Relaxed structures: F-43m ZnS(110) on Pa-3 ZnSe2(110)

3 cells of ZnS(110) on 1 of ZnSe2(110), with [1-1-2] along [001]; the film is strained by −4.5% and −4.5% in the plane and +3.9% along its normal. The learned potential PET-MAD placed the film on the substrate, for up to three pairs of terminations. DFT then relaxed up to 6 Å on each side of the interface, with the rest of the substrate held and the rest of the film rigid, and the same atoms of each slab alone.

The interface (30 S, 40 Se and 50 Zn atoms), relaxed in r2SCAN+rVV10:
120
Lattice="6.2798 0 0 0 8.881 0 0 0 56" pbc="T T F"
Se 5.268 6.658 7.282
Se 5.517 1.338 8.197
Se 0.806 3.151 8.268
Zn 3.226 6.68 8.621
Zn 3.244 2.303 8.774
Se 0.604 6.737 9.055
Se 3.87 4.518 9.667
Zn 6.217 0.055 10.349
Zn 0.167 4.402 10.436
Se 2.385 0.927 10.613
Se 3.82 7.939 10.664
Se 2.464 4.444 11.582
Se 5.613 2.226 11.793
Zn 3.14 2.22 12.775
Se 5.596 5.694 12.775
Zn 3.14 6.661 12.775
Se 0.683 7.627 12.775
Se 0.683 2.22 13.741
Se 3.823 0 14.029
Zn 0 0 14.995
Se 3.823 3.474 14.995
Zn 0 4.441 14.995
Se 2.457 5.407 14.995
Se 2.457 0 15.961
Se 5.596 6.661 16.249
Se 5.596 1.254 17.215
Zn 3.14 2.22 17.215
Se 0.683 3.187 17.215
Zn 3.14 6.661 17.215
Se 0.683 6.661 18.182
Se 3.823 4.441 18.469
Zn 0 0 19.436
Se 2.457 0.966 19.436
Zn 0 4.441 19.436
Se 3.823 7.915 19.436
Se 2.457 4.441 20.402
Se 5.596 2.22 20.689
Zn 3.14 2.22 21.656
Se 5.596 5.694 21.656
Zn 3.14 6.661 21.656
Se 0.683 7.627 21.656
Se 0.683 2.22 22.622
Se 3.823 0 22.91
Zn 0.08 0.019 23.848
Zn 6.221 4.449 23.82
Se 3.793 3.475 23.892
Se 2.444 5.416 23.876
Se 2.511 0.023 24.884
Se 5.603 6.769 25.066
Se 0.696 3.194 25.982
Se 5.496 1.343 26.129
Zn 3.23 6.565 26.058
Zn 3.248 2.534 26.325
Se 0.708 6.793 26.986
Se 3.674 4.628 27.611
Zn 6.032 4.685 27.652
Zn 6.245 8.866 28.16
Se 2.237 1.165 28.291
Se 3.633 8.131 28.489
Se 0.81 4.058 29.812
S 4.474 2.119 30.643
Zn 2.574 7.598 30.639
S 0.391 8.237 30.612
Zn 4.691 4.317 30.906
S 2.45 5.231 30.883
Zn 0.379 1.627 31.019
Zn 5.723 7.572 32.632
Zn 3.663 1.594 32.705
S 3.514 8.175 32.696
S 5.569 5.283 32.812
S 1.486 2.308 32.883
Zn 1.469 4.591 32.914
S 4.566 2.276 34.74
Zn 2.564 7.576 34.719
S 0.363 8.186 34.703
Zn 0.452 1.576 34.789
Zn 4.642 4.553 34.778
S 2.492 5.296 34.81
Zn 3.6 1.609 36.731
S 1.433 2.297 36.73
Zn 1.506 4.569 36.731
S 5.62 5.258 36.73
Zn 5.693 7.53 36.731
S 3.526 8.218 36.73
Zn 0.46 1.609 38.703
S 4.573 2.297 38.703
Zn 4.646 4.569 38.703
S 2.48 5.258 38.703
Zn 2.553 7.53 38.703
S 0.386 8.218 38.703
Zn 3.6 1.609 40.676
S 1.433 2.297 40.675
Zn 1.506 4.569 40.676
S 5.62 5.258 40.675
Zn 5.693 7.53 40.676
S 3.526 8.218 40.675
Zn 0.46 1.609 42.648
S 4.573 2.297 42.648
Zn 4.646 4.569 42.648
S 2.48 5.258 42.648
Zn 2.553 7.53 42.648
S 0.386 8.218 42.648
Zn 3.582 1.6 44.583
S 1.41 2.285 44.646
Zn 1.489 4.56 44.583
S 5.596 5.245 44.646
Zn 5.675 7.521 44.583
S 3.503 8.205 44.646
S 4.577 2.304 46.539
S 2.484 5.264 46.539
S 0.39 8.225 46.539
Zn 0.475 1.624 46.692
Zn 4.661 4.584 46.692
Zn 2.568 7.545 46.692
Zn 3.285 1.388 48.126
Zn 1.192 4.348 48.126
Zn 5.378 7.308 48.126
S 1.331 2.227 48.737
S 5.518 5.187 48.737
S 3.425 8.148 48.737

The strained slab of F-43m ZnS(110) alone (30 S and 30 Zn atoms), relaxed in r2SCAN+rVV10:
60
Lattice="6.2798 0 0 0 8.881 0 0 0 32" pbc="T T F"
S 4.472 2.23 6.936
S 2.379 5.19 6.936
S 0.286 8.15 6.936
Zn 0.156 1.399 7.546
Zn 4.343 4.359 7.546
Zn 2.25 7.319 7.547
Zn 3.622 1.629 8.99
Zn 1.529 4.589 8.99
Zn 5.716 7.549 8.99
S 1.442 2.307 9.145
S 5.629 5.267 9.145
S 3.536 8.228 9.146
S 4.553 2.286 11.042
S 2.459 5.246 11.042
S 0.366 8.206 11.042
Zn 0.448 1.603 11.103
Zn 4.634 4.564 11.103
Zn 2.541 7.524 11.103
Zn 3.604 1.614 13.044
S 1.438 2.302 13.044
Zn 1.511 4.574 13.044
S 5.624 5.262 13.044
Zn 5.698 7.535 13.044
S 3.531 8.223 13.044
Zn 0.464 1.614 15.017
S 4.577 2.302 15.016
Zn 4.651 4.574 15.017
S 2.484 5.262 15.016
Zn 2.558 7.535 15.017
S 0.391 8.223 15.016
Zn 3.604 1.614 16.989
S 1.438 2.302 16.989
Zn 1.511 4.574 16.989
S 5.624 5.262 16.989
Zn 5.698 7.535 16.989
S 3.531 8.223 16.989
Zn 0.464 1.614 18.962
S 4.577 2.302 18.961
Zn 4.651 4.574 18.962
S 2.484 5.262 18.961
Zn 2.558 7.535 18.962
S 0.391 8.223 18.961
Zn 3.587 1.605 20.896
Zn 1.493 4.565 20.896
Zn 5.68 7.526 20.896
S 1.414 2.289 20.96
S 5.601 5.25 20.96
S 3.508 8.21 20.96
S 4.581 2.309 22.852
S 2.488 5.269 22.852
S 0.395 8.23 22.852
Zn 0.479 1.629 23.006
Zn 4.666 4.589 23.006
Zn 2.572 7.549 23.006
Zn 3.29 1.392 24.44
Zn 1.196 4.353 24.44
Zn 5.383 7.313 24.44
S 1.336 2.232 25.051
S 5.522 5.192 25.051
S 3.429 8.152 25.051
